Relaxed point defects in WSe2 (P63/mmc)

Each is one defect in a periodic cell, named by the atoms that it adds and removes. Nearby atoms may have rearranged, and its site needn't be the most stable one. Unless it was free, the lattice is the bulk crystal's, which may come from another functional.

S in place of one W atom (SSe36W17, charge +2), loosely relaxed in r2SCAN+rVV10:
54
Lattice="9.8993 0 0 4.9497 8.5731 0 0 0 13.1494" pbc="T T T"
Se 1.689 0.849 1.627
Se 4.938 0.937 1.579
Se 8.186 0.871 1.622
Se 3.281 3.799 1.609
Se 6.595 3.782 1.648
Se 9.792 3.886 1.636
Se 11.49 6.616 1.574
Se 4.948 6.661 1.614
Se 8.274 6.69 1.558
W 13.111 7.572 3.204
W 3.326 1.886 3.285
W 6.508 1.856 3.312
S 10.627 2.331 3.337
W 4.934 4.752 3.279
W 11.538 4.788 3.293
W 8.193 4.867 3.294
W 6.662 7.526 3.286
W 9.881 7.617 3.278
Se 8.219 0.98 4.799
Se 6.589 3.799 4.941
Se 4.911 6.686 4.903
Se 1.702 0.827 4.975
Se 4.905 0.935 4.983
Se 3.286 3.812 4.964
Se 9.826 3.939 4.985
Se 8.283 6.695 5.015
Se 11.541 6.69 4.961
Se 3.295 1.901 8.206
Se 6.597 1.893 8.197
Se 9.888 1.896 8.202
Se 4.942 4.758 8.207
Se 8.245 4.757 8.205
Se 11.543 4.757 8.204
Se 6.589 7.616 8.208
Se 9.895 7.617 8.21
Se 13.195 7.621 8.201
W 8.244 0.95 9.864
W 1.647 0.958 9.862
W 4.954 0.956 9.863
W 3.296 3.808 9.863
W 6.602 3.806 9.857
W 9.902 3.805 9.861
W 4.946 6.672 9.867
W 8.245 6.667 9.862
W 11.555 6.67 9.863
Se 3.291 1.9 11.522
Se 6.599 1.9 11.523
Se 9.889 1.898 11.524
Se 4.944 4.757 11.517
Se 8.243 4.754 11.517
Se 11.544 4.756 11.52
Se 6.594 7.618 11.52
Se 9.894 7.615 11.515
Se 13.189 7.621 11.528

S in place of one W atom (SSe36W17, atomic moments summing to 1.7 μB), loosely relaxed in r2SCAN+rVV10:
54
Lattice="9.8993 0 0 4.9497 8.5731 0 0 0 13.1494" pbc="T T T"
Se 1.694 0.858 1.596
Se 4.957 0.934 1.593
Se 8.208 0.891 1.637
Se 3.276 3.799 1.618
Se 9.816 3.892 1.6
Se 11.508 6.646 1.592
Se 4.934 6.655 1.625
Se 8.264 6.681 1.582
Se 6.59 3.778 1.654
W 13.128 7.582 3.243
W 3.326 1.862 3.282
W 6.532 1.859 3.317
S 10.628 2.332 3.307
W 4.926 4.744 3.284
W 8.206 4.833 3.292
W 11.518 4.799 3.293
W 6.636 7.55 3.283
W 9.888 7.618 3.285
Se 8.194 0.95 4.904
Se 6.582 3.798 4.943
Se 4.914 6.673 4.914
Se 1.688 0.847 4.982
Se 4.918 0.931 4.983
Se 3.28 3.801 4.956
Se 9.831 3.913 4.99
Se 8.263 6.685 4.991
Se 11.538 6.689 4.969
Se 3.293 1.903 8.196
Se 6.596 1.898 8.189
Se 9.891 1.901 8.192
Se 4.943 4.761 8.195
Se 8.243 4.759 8.196
Se 11.543 4.759 8.195
Se 6.59 7.617 8.197
Se 9.895 7.619 8.198
Se 13.194 7.621 8.192
W 1.646 0.956 9.857
W 4.951 0.957 9.857
W 8.247 0.953 9.857
W 3.298 3.811 9.857
W 6.597 3.808 9.854
W 9.898 3.809 9.856
W 4.944 6.67 9.859
W 8.247 6.669 9.857
W 11.552 6.67 9.856
Se 3.293 1.902 11.519
Se 6.597 1.901 11.522
Se 9.891 1.901 11.521
Se 4.944 4.758 11.519
Se 8.242 4.758 11.516
Se 11.544 4.759 11.518
Se 6.593 7.618 11.518
Se 9.895 7.617 11.515
Se 13.192 7.62 11.524

S in place of one W atom (SSe76W37, charge -2), relaxed in r2SCAN+rVV10:
114
Lattice="-11.5492 -8.5731 0 -13.1991 5.7154 0 -6.5995 0 -13.1494" pbc="T T T"
Se -16.434 -7.724 -11.551
Se -18.208 -4.661 -11.558
Se -16.45 3.782 -11.55
Se -24.729 -4.771 -11.521
Se -21.445 -4.779 -11.512
Se -14.863 -4.774 -11.514
Se -26.357 -1.922 -11.536
Se -23.082 -1.901 -11.522
Se -16.493 -1.868 -11.535
Se -13.209 -1.918 -11.529
Se -9.915 -1.906 -11.524
Se -19.801 -1.848 -11.546
Se -24.758 0.947 -11.526
Se -14.838 0.948 -11.53
Se -11.554 0.938 -11.525
Se -8.283 0.933 -11.531
Se -21.456 0.977 -11.523
Se -18.145 0.974 -11.523
Se -19.813 3.828 -11.511
W -14.793 -6.736 -9.86
S -17.361 -6.212 -9.856
W -26.38 -3.819 -9.86
W -23.085 -3.81 -9.861
W -13.201 -3.816 -9.86
W -19.843 -3.718 -9.862
W -16.532 -3.734 -9.862
W -24.734 -0.957 -9.86
W -11.569 -0.966 -9.861
W -8.276 -0.963 -9.862
W -21.438 -0.923 -9.861
W -18.143 -0.926 -9.861
W -14.843 -0.946 -9.861
W -23.123 1.904 -9.861
W -19.8 1.923 -9.861
W -16.474 1.907 -9.86
W -13.201 1.888 -9.861
W -9.924 1.893 -9.862
W -18.083 4.677 -9.861
Se -16.437 -7.723 -8.17
Se -21.444 -4.779 -8.211
Se -14.863 -4.774 -8.207
Se -11.558 -4.769 -8.194
Se -18.208 -4.662 -8.167
Se -26.356 -1.922 -8.184
Se -23.08 -1.901 -8.198
Se -16.493 -1.869 -8.188
Se -13.208 -1.917 -8.192
Se -9.914 -1.906 -8.199
Se -19.799 -1.849 -8.177
Se -14.838 0.948 -8.192
Se -11.553 0.939 -8.197
Se -8.284 0.934 -8.19
Se -21.456 0.977 -8.199
Se -18.145 0.974 -8.199
Se -19.813 3.827 -8.211
Se -16.451 3.781 -8.17
Se -13.179 3.802 -8.2
Se -18.148 -6.669 -4.956
Se -23.1 -3.809 -4.952
Se -19.802 -3.811 -4.953
Se -16.499 -3.811 -4.951
Se -9.901 -3.81 -4.953
Se -21.451 -0.952 -4.951
Se -18.148 -0.951 -4.951
Se -11.55 -0.952 -4.955
Se -8.25 -0.95 -4.962
Se -4.949 -0.95 -4.951
Se -19.799 1.906 -4.953
Se -13.2 1.908 -4.952
Se -9.897 1.906 -4.961
Se -14.849 -6.668 -4.949
Se -11.552 -6.668 -4.947
Se -13.2 -3.81 -4.949
Se -14.848 -0.952 -4.95
Se -16.498 1.908 -4.95
Se -14.85 4.766 -4.949
W -13.202 -7.62 -3.28
W -21.45 -4.763 -3.287
W -18.149 -4.762 -3.288
W -14.85 -4.764 -3.285
W -11.549 -4.762 -3.285
W -8.25 -4.762 -3.288
W -23.099 -1.905 -3.285
W -19.799 -1.904 -3.288
W -16.499 -1.906 -3.286
W -13.199 -1.905 -3.285
W -9.897 -1.903 -3.291
W -6.601 -1.903 -3.29
W -18.148 0.954 -3.287
W -14.848 0.955 -3.286
W -11.547 0.955 -3.292
W -8.25 0.951 -3.294
W -4.949 0.955 -3.285
W -16.497 3.813 -3.285
W -13.201 3.813 -3.285
Se -14.849 -6.668 -1.613
Se -11.55 -6.668 -1.617
Se -23.099 -3.81 -1.621
Se -19.799 -3.809 -1.623
Se -16.501 -3.811 -1.62
Se -13.2 -3.81 -1.619
Se -9.898 -3.808 -1.623
Se -6.6 -3.808 -1.624
Se -21.449 -0.951 -1.622
Se -18.149 -0.952 -1.623
Se -14.849 -0.951 -1.622
Se -8.249 -0.951 -1.626
Se -4.951 -0.951 -1.621
Se -11.546 -0.95 -1.625
Se -16.498 1.907 -1.621
Se -13.197 1.906 -1.622
Se -9.898 1.903 -1.626
Se -6.602 1.905 -1.624
Se -14.85 4.766 -1.613

S in place of one W atom (SSe76W37, charge -1, atomic moments summing to 0.8 μB), loosely relaxed in r2SCAN+rVV10:
114
Lattice="-11.5492 -8.5731 0 -13.1991 5.7154 0 -6.5995 0 -13.1494" pbc="T T T"
Se -18.195 -4.645 -11.552
Se -16.419 -7.72 -11.547
Se -24.722 -4.771 -11.526
Se -21.436 -4.782 -11.511
Se -14.85 -4.77 -11.523
Se -26.348 -1.919 -11.54
Se -23.075 -1.901 -11.525
Se -16.485 -1.863 -11.538
Se -13.203 -1.915 -11.531
Se -9.919 -1.914 -11.53
Se -19.792 -1.843 -11.54
Se -24.752 0.947 -11.531
Se -11.564 0.939 -11.531
Se -8.278 0.934 -11.508
Se -21.454 0.977 -11.527
Se -18.145 0.98 -11.525
Se -14.839 0.951 -11.533
Se -19.813 3.829 -11.515
Se -16.446 3.791 -11.545
W -14.776 -6.721 -9.861
S -17.352 -6.21 -9.862
W -26.366 -3.812 -9.862
W -23.079 -3.806 -9.862
W -13.196 -3.813 -9.862
W -19.828 -3.717 -9.863
W -16.507 -3.73 -9.862
W -24.729 -0.953 -9.862
W -11.565 -0.962 -9.862
W -8.288 -0.958 -9.862
W -21.438 -0.918 -9.862
W -18.13 -0.922 -9.862
W -14.837 -0.945 -9.862
W -23.121 1.903 -9.862
W -19.8 1.926 -9.862
W -16.473 1.908 -9.862
W -13.204 1.893 -9.862
W -9.918 1.869 -9.862
W -18.087 4.684 -9.862
Se -16.419 -7.719 -8.176
Se -21.436 -4.782 -8.214
Se -14.85 -4.769 -8.2
Se -11.553 -4.768 -8.193
Se -18.194 -4.645 -8.173
Se -26.347 -1.919 -8.183
Se -23.075 -1.902 -8.199
Se -16.485 -1.863 -8.187
Se -13.203 -1.914 -8.193
Se -9.919 -1.914 -8.194
Se -19.791 -1.844 -8.185
Se -11.564 0.939 -8.194
Se -8.278 0.934 -8.216
Se -21.454 0.977 -8.197
Se -18.144 0.98 -8.199
Se -14.839 0.951 -8.192
Se -19.813 3.829 -8.208
Se -16.446 3.79 -8.179
Se -13.172 3.802 -8.199
Se -18.148 -6.668 -4.957
Se -14.848 -6.668 -4.951
Se -11.55 -6.668 -4.95
Se -23.099 -3.81 -4.953
Se -19.8 -3.81 -4.953
Se -16.498 -3.811 -4.953
Se -13.199 -3.81 -4.951
Se -9.899 -3.81 -4.954
Se -21.449 -0.952 -4.953
Se -18.147 -0.951 -4.952
Se -14.847 -0.951 -4.951
Se -11.548 -0.951 -4.955
Se -8.249 -0.949 -4.961
Se -4.949 -0.95 -4.952
Se -19.798 1.907 -4.954
Se -16.498 1.908 -4.951
Se -13.199 1.908 -4.953
Se -9.898 1.906 -4.961
Se -14.849 4.766 -4.95
W -13.201 -7.62 -3.282
W -21.45 -4.764 -3.288
W -18.149 -4.763 -3.288
W -14.85 -4.765 -3.286
W -11.548 -4.763 -3.286
W -8.249 -4.763 -3.288
W -23.099 -1.905 -3.287
W -19.799 -1.905 -3.288
W -16.498 -1.906 -3.287
W -13.198 -1.906 -3.286
W -9.897 -1.904 -3.291
W -6.601 -1.904 -3.289
W -18.148 0.954 -3.287
W -14.848 0.953 -3.286
W -11.548 0.955 -3.29
W -8.25 0.952 -3.293
W -4.95 0.955 -3.286
W -16.498 3.813 -3.285
W -13.201 3.811 -3.286
Se -14.848 -6.668 -1.614
Se -11.549 -6.667 -1.617
Se -23.099 -3.809 -1.621
Se -19.798 -3.809 -1.624
Se -16.498 -3.811 -1.62
Se -13.198 -3.811 -1.621
Se -9.898 -3.808 -1.623
Se -6.599 -3.808 -1.623
Se -21.448 -0.951 -1.623
Se -18.147 -0.951 -1.623
Se -14.848 -0.952 -1.622
Se -11.546 -0.95 -1.625
Se -4.95 -0.951 -1.621
Se -8.248 -0.95 -1.624
Se -16.497 1.907 -1.621
Se -13.197 1.907 -1.621
Se -9.898 1.905 -1.624
Se -6.601 1.906 -1.623
Se -14.849 4.766 -1.613

S in place of one W atom (SSe76W37, charge +1, atomic moments summing to 0.7 μB), loosely relaxed in r2SCAN+rVV10:
114
Lattice="-11.5492 -8.5731 0 -13.1991 5.7154 0 -6.5995 0 -13.1494" pbc="T T T"
Se -9.976 -1.957 -11.559
Se -11.603 0.923 -11.555
Se -16.456 3.769 -11.552
Se -16.434 -7.731 -11.524
Se -24.743 -4.771 -11.531
Se -21.453 -4.78 -11.504
Se -14.865 -4.774 -11.526
Se -18.23 -4.658 -11.515
Se -26.372 -1.922 -11.546
Se -23.103 -1.911 -11.527
Se -16.507 -1.879 -11.542
Se -13.227 -1.927 -11.538
Se -19.822 -1.843 -11.532
Se -24.775 0.932 -11.533
Se -14.86 0.937 -11.543
Se -8.321 0.885 -11.485
Se -21.478 0.962 -11.534
Se -18.165 0.959 -11.534
Se -19.815 3.807 -11.534
W -14.787 -6.716 -9.857
W -26.388 -3.819 -9.867
W -23.101 -3.818 -9.86
W -13.212 -3.823 -9.864
W -16.51 -3.738 -9.856
W -24.753 -0.965 -9.862
W -14.859 -0.954 -9.868
W -11.587 -0.973 -9.872
W -8.337 -1.012 -9.908
W -21.473 -0.925 -9.861
W -18.152 -0.933 -9.863
W -23.137 1.891 -9.866
W -19.822 1.914 -9.872
W -16.497 1.889 -9.872
W -13.227 1.89 -9.872
W -9.995 1.861 -9.855
W -18.094 4.671 -9.871
S -17.356 -6.215 -9.823
W -19.844 -3.719 -9.849
Se -8.277 0.964 -8.37
Se -16.413 -7.751 -8.176
Se -21.46 -4.783 -8.203
Se -14.856 -4.77 -8.191
Se -11.57 -4.777 -8.194
Se -18.209 -4.622 -8.167
Se -26.365 -1.928 -8.179
Se -23.103 -1.908 -8.195
Se -16.498 -1.867 -8.184
Se -13.222 -1.922 -8.199
Se -9.949 -1.924 -8.193
Se -19.821 -1.832 -8.184
Se -14.861 0.94 -8.198
Se -11.619 0.92 -8.19
Se -21.474 0.972 -8.198
Se -18.166 0.969 -8.203
Se -19.831 3.822 -8.23
Se -16.457 3.764 -8.187
Se -13.199 3.796 -8.202
Se -18.15 -6.668 -4.954
Se -23.101 -3.809 -4.95
Se -19.799 -3.808 -4.953
Se -9.902 -3.811 -4.953
Se -21.451 -0.952 -4.952
Se -18.149 -0.952 -4.952
Se -11.553 -0.952 -4.952
Se -8.252 -0.946 -4.961
Se -4.95 -0.95 -4.954
Se -19.801 1.906 -4.956
Se -16.5 1.907 -4.951
Se -13.202 1.908 -4.95
Se -9.898 1.902 -4.96
Se -14.849 -6.666 -4.949
Se -11.551 -6.667 -4.949
Se -16.497 -3.81 -4.949
Se -13.2 -3.81 -4.948
Se -14.85 -0.952 -4.95
Se -14.851 4.765 -4.949
W -13.201 -7.619 -3.285
W -21.449 -4.765 -3.294
W -18.149 -4.763 -3.29
W -14.849 -4.763 -3.284
W -11.549 -4.763 -3.286
W -8.251 -4.762 -3.291
W -23.1 -1.903 -3.287
W -19.8 -1.904 -3.29
W -16.5 -1.905 -3.288
W -13.2 -1.904 -3.287
W -9.899 -1.903 -3.295
W -6.604 -1.903 -3.296
W -18.151 0.954 -3.291
W -14.851 0.953 -3.288
W -11.549 0.955 -3.292
W -8.251 0.953 -3.293
W -4.951 0.955 -3.288
W -16.501 3.812 -3.288
W -13.202 3.812 -3.286
Se -14.849 -6.67 -1.621
Se -11.551 -6.668 -1.622
Se -23.096 -3.81 -1.627
Se -19.801 -3.81 -1.629
Se -16.501 -3.81 -1.624
Se -13.198 -3.809 -1.622
Se -9.899 -3.807 -1.627
Se -6.602 -3.807 -1.631
Se -21.449 -0.951 -1.627
Se -18.15 -0.951 -1.627
Se -14.851 -0.952 -1.625
Se -11.548 -0.951 -1.629
Se -8.251 -0.951 -1.631
Se -4.955 -0.953 -1.63
Se -16.502 1.905 -1.627
Se -13.199 1.905 -1.626
Se -9.9 1.905 -1.63
Se -6.603 1.906 -1.628
Se -14.853 4.766 -1.621

S in place of one W atom (SSe36W17, charge +2), relaxed in HSE06:
54
Lattice="9.8993 0 0 4.9497 8.5731 0 0 0 13.1494" pbc="T T T"
Se 4.939 0.934 1.602
Se 8.181 0.861 1.65
Se 3.285 3.801 1.627
Se 11.483 6.612 1.594
Se 4.95 6.661 1.635
Se 8.275 6.689 1.579
Se 1.694 0.85 1.655
Se 6.598 3.78 1.674
Se 9.793 3.888 1.664
W 13.101 7.567 3.2
W 6.5 1.85 3.322
W 3.325 1.89 3.285
S 10.631 2.333 3.336
W 4.932 4.751 3.28
W 11.543 4.784 3.295
W 8.197 4.866 3.295
W 6.664 7.53 3.286
W 9.877 7.614 3.279
Se 8.205 0.978 4.783
Se 1.702 0.828 4.946
Se 3.291 3.813 4.947
Se 6.59 3.801 4.923
Se 4.91 6.688 4.879
Se 11.538 6.69 4.942
Se 4.897 0.931 4.966
Se 9.83 3.94 4.956
Se 8.282 6.695 4.995
Se 3.295 1.901 8.226
Se 6.597 1.894 8.218
Se 9.889 1.897 8.223
Se 4.943 4.759 8.227
Se 8.246 4.758 8.224
Se 11.543 4.758 8.224
Se 6.59 7.616 8.228
Se 9.895 7.618 8.229
Se 13.195 7.621 8.222
W 1.648 0.958 9.861
W 4.955 0.957 9.863
W 8.246 0.951 9.862
W 3.297 3.81 9.861
W 6.603 3.807 9.856
W 9.902 3.808 9.86
W 4.947 6.674 9.866
W 8.248 6.669 9.861
W 11.555 6.671 9.862
Se 3.291 1.9 11.499
Se 6.599 1.901 11.5
Se 9.89 1.899 11.5
Se 4.944 4.758 11.495
Se 8.243 4.756 11.494
Se 11.544 4.758 11.497
Se 6.594 7.619 11.498
Se 9.895 7.616 11.494
Se 13.189 7.622 11.505

S in place of one W atom (SSe36W17, charge +1, atomic moments summing to 0.7 μB), loosely relaxed in HSE06:
54
Lattice="9.8993 0 0 4.9497 8.5731 0 0 0 13.1494" pbc="T T T"
Se 4.908 0.925 1.583
Se 3.276 3.802 1.644
Se 4.935 6.648 1.646
Se 11.499 6.65 1.592
Se 8.263 6.684 1.607
Se 1.682 0.837 1.652
Se 6.585 3.802 1.652
Se 9.809 3.912 1.654
Se 8.197 0.909 1.757
W 3.33 1.853 3.285
W 6.473 1.878 3.272
S 10.665 2.357 3.317
W 4.937 4.75 3.286
W 8.208 4.835 3.293
W 11.512 4.814 3.29
W 6.632 7.549 3.289
W 13.125 7.516 3.27
W 9.884 7.619 3.283
Se 8.249 0.956 4.701
Se 1.704 0.832 4.939
Se 3.282 3.802 4.932
Se 6.583 3.791 4.918
Se 9.818 3.929 4.95
Se 4.926 6.656 4.92
Se 4.922 0.926 4.975
Se 8.269 6.688 4.971
Se 11.514 6.668 4.97
Se 3.295 1.903 8.22
Se 6.598 1.899 8.216
Se 9.893 1.901 8.217
Se 4.945 4.761 8.22
Se 8.245 4.759 8.22
Se 11.545 4.759 8.22
Se 6.593 7.618 8.221
Se 9.897 7.619 8.221
Se 13.194 7.621 8.216
W 1.648 0.956 9.859
W 4.951 0.957 9.86
W 8.25 0.954 9.86
W 3.3 3.812 9.859
W 6.6 3.809 9.859
W 9.9 3.809 9.858
W 4.948 6.671 9.86
W 8.25 6.67 9.859
W 11.552 6.67 9.859
Se 3.293 1.902 11.499
Se 6.597 1.9 11.502
Se 9.894 1.902 11.501
Se 4.946 4.758 11.499
Se 8.245 4.758 11.498
Se 11.544 4.758 11.499
Se 6.594 7.619 11.498
Se 9.897 7.618 11.497
Se 13.194 7.621 11.502

S in place of one W atom (SSe36W17), relaxed in HSE06:
54
Lattice="9.8993 0 0 4.9497 8.5731 0 0 0 13.1494" pbc="T T T"
Se 1.713 0.844 1.64
Se 4.953 0.942 1.614
Se 3.296 3.809 1.644
Se 9.832 3.929 1.639
Se 8.285 6.695 1.597
Se 11.542 6.677 1.621
Se 8.219 0.931 1.692
Se 6.606 3.792 1.666
Se 4.938 6.676 1.663
W 3.344 1.863 3.285
W 6.558 1.857 3.289
S 10.658 2.352 3.275
W 4.95 4.757 3.287
W 11.53 4.815 3.286
W 8.22 4.85 3.286
W 6.655 7.551 3.284
W 9.899 7.624 3.286
W 13.147 7.602 3.289
Se 1.711 0.843 4.924
Se 8.208 0.924 4.901
Se 3.295 3.807 4.928
Se 6.606 3.793 4.908
Se 9.83 3.922 4.93
Se 4.94 6.675 4.911
Se 4.95 0.941 4.959
Se 8.286 6.693 4.974
Se 11.54 6.675 4.954
Se 3.299 1.905 8.221
Se 6.601 1.903 8.217
Se 9.897 1.903 8.219
Se 4.95 4.763 8.222
Se 8.249 4.761 8.222
Se 11.548 4.761 8.22
Se 6.598 7.621 8.222
Se 9.901 7.622 8.223
Se 13.198 7.622 8.216
W 1.653 0.958 9.862
W 4.956 0.96 9.862
W 8.252 0.955 9.861
W 3.303 3.814 9.862
W 6.604 3.81 9.862
W 9.904 3.813 9.861
W 4.951 6.674 9.862
W 8.254 6.673 9.862
W 11.557 6.672 9.861
Se 3.298 1.905 11.503
Se 6.601 1.902 11.507
Se 9.896 1.904 11.504
Se 4.95 4.762 11.502
Se 8.249 4.761 11.501
Se 11.549 4.762 11.503
Se 6.598 7.621 11.502
Se 9.901 7.621 11.501
Se 13.198 7.622 11.507

S in place of one W atom (SSe36W17, charge -1, atomic moments summing to 0.8 μB), relaxed in HSE06:
54
Lattice="9.8993 0 0 4.9497 8.5731 0 0 0 13.1494" pbc="T T T"
Se 1.714 0.863 1.622
Se 4.969 0.948 1.616
Se 9.85 3.922 1.62
Se 8.286 6.698 1.61
Se 11.554 6.69 1.624
Se 8.227 0.936 1.663
Se 3.3 3.812 1.651
Se 6.61 3.798 1.664
Se 4.946 6.676 1.662
W 3.35 1.855 3.286
W 6.571 1.876 3.286
S 10.67 2.357 3.286
W 4.955 4.761 3.287
W 8.233 4.841 3.286
W 11.526 4.825 3.287
W 6.652 7.566 3.287
W 9.915 7.635 3.287
W 13.17 7.604 3.287
Se 1.715 0.863 4.949
Se 8.227 0.934 4.912
Se 3.301 3.812 4.922
Se 6.611 3.798 4.909
Se 4.945 6.675 4.912
Se 11.555 6.689 4.95
Se 4.969 0.947 4.956
Se 9.85 3.92 4.954
Se 8.288 6.695 4.963
Se 3.301 1.907 8.219
Se 6.604 1.904 8.215
Se 9.899 1.905 8.217
Se 4.952 4.764 8.219
Se 8.251 4.763 8.22
Se 11.551 4.764 8.219
Se 6.6 7.623 8.221
Se 9.903 7.624 8.222
Se 13.201 7.625 8.214
W 1.655 0.96 9.862
W 4.958 0.962 9.863
W 8.254 0.957 9.862
W 3.306 3.816 9.862
W 6.606 3.812 9.862
W 9.906 3.815 9.862
W 4.952 6.675 9.862
W 8.256 6.674 9.862
W 11.56 6.674 9.861
Se 3.301 1.907 11.504
Se 6.604 1.904 11.509
Se 9.899 1.906 11.506
Se 4.952 4.764 11.504
Se 8.251 4.763 11.502
Se 11.552 4.764 11.504
Se 6.6 7.622 11.503
Se 9.904 7.622 11.502
Se 13.201 7.624 11.508

S in place of one W atom (SSe36W17, charge -2), relaxed in HSE06:
54
Lattice="9.8993 0 0 4.9497 8.5731 0 0 0 13.1494" pbc="T T T"
Se 1.694 0.854 1.599
Se 4.964 0.934 1.6
Se 8.21 0.925 1.619
Se 3.277 3.796 1.644
Se 9.831 3.906 1.597
Se 4.927 6.657 1.648
Se 8.262 6.686 1.605
Se 11.542 6.691 1.608
Se 6.587 3.786 1.65
W 3.339 1.825 3.273
W 6.554 1.875 3.273
S 10.664 2.357 3.278
W 4.935 4.747 3.273
W 8.214 4.821 3.27
W 11.495 4.827 3.272
W 6.624 7.559 3.275
W 9.901 7.625 3.273
W 13.164 7.585 3.274
Se 1.687 0.856 4.943
Se 4.964 0.933 4.947
Se 8.214 0.924 4.927
Se 3.277 3.797 4.902
Se 6.589 3.788 4.895
Se 9.83 3.905 4.948
Se 4.926 6.656 4.9
Se 8.264 6.681 4.942
Se 11.541 6.688 4.939
Se 3.283 1.895 8.204
Se 6.587 1.891 8.197
Se 9.881 1.894 8.2
Se 4.932 4.752 8.201
Se 8.231 4.75 8.205
Se 11.533 4.752 8.203
Se 6.58 7.61 8.205
Se 9.884 7.612 8.205
Se 13.183 7.615 8.195
W 1.636 0.948 9.847
W 4.942 0.948 9.848
W 8.236 0.945 9.847
W 3.288 3.804 9.847
W 6.585 3.798 9.846
W 9.887 3.802 9.847
W 4.932 6.661 9.847
W 8.237 6.662 9.847
W 11.541 6.664 9.846
Se 3.283 1.894 11.491
Se 6.588 1.891 11.499
Se 9.88 1.893 11.495
Se 4.933 4.751 11.493
Se 8.231 4.75 11.488
Se 11.533 4.752 11.49
Se 6.58 7.61 11.49
Se 9.885 7.61 11.489
Se 13.183 7.614 11.497
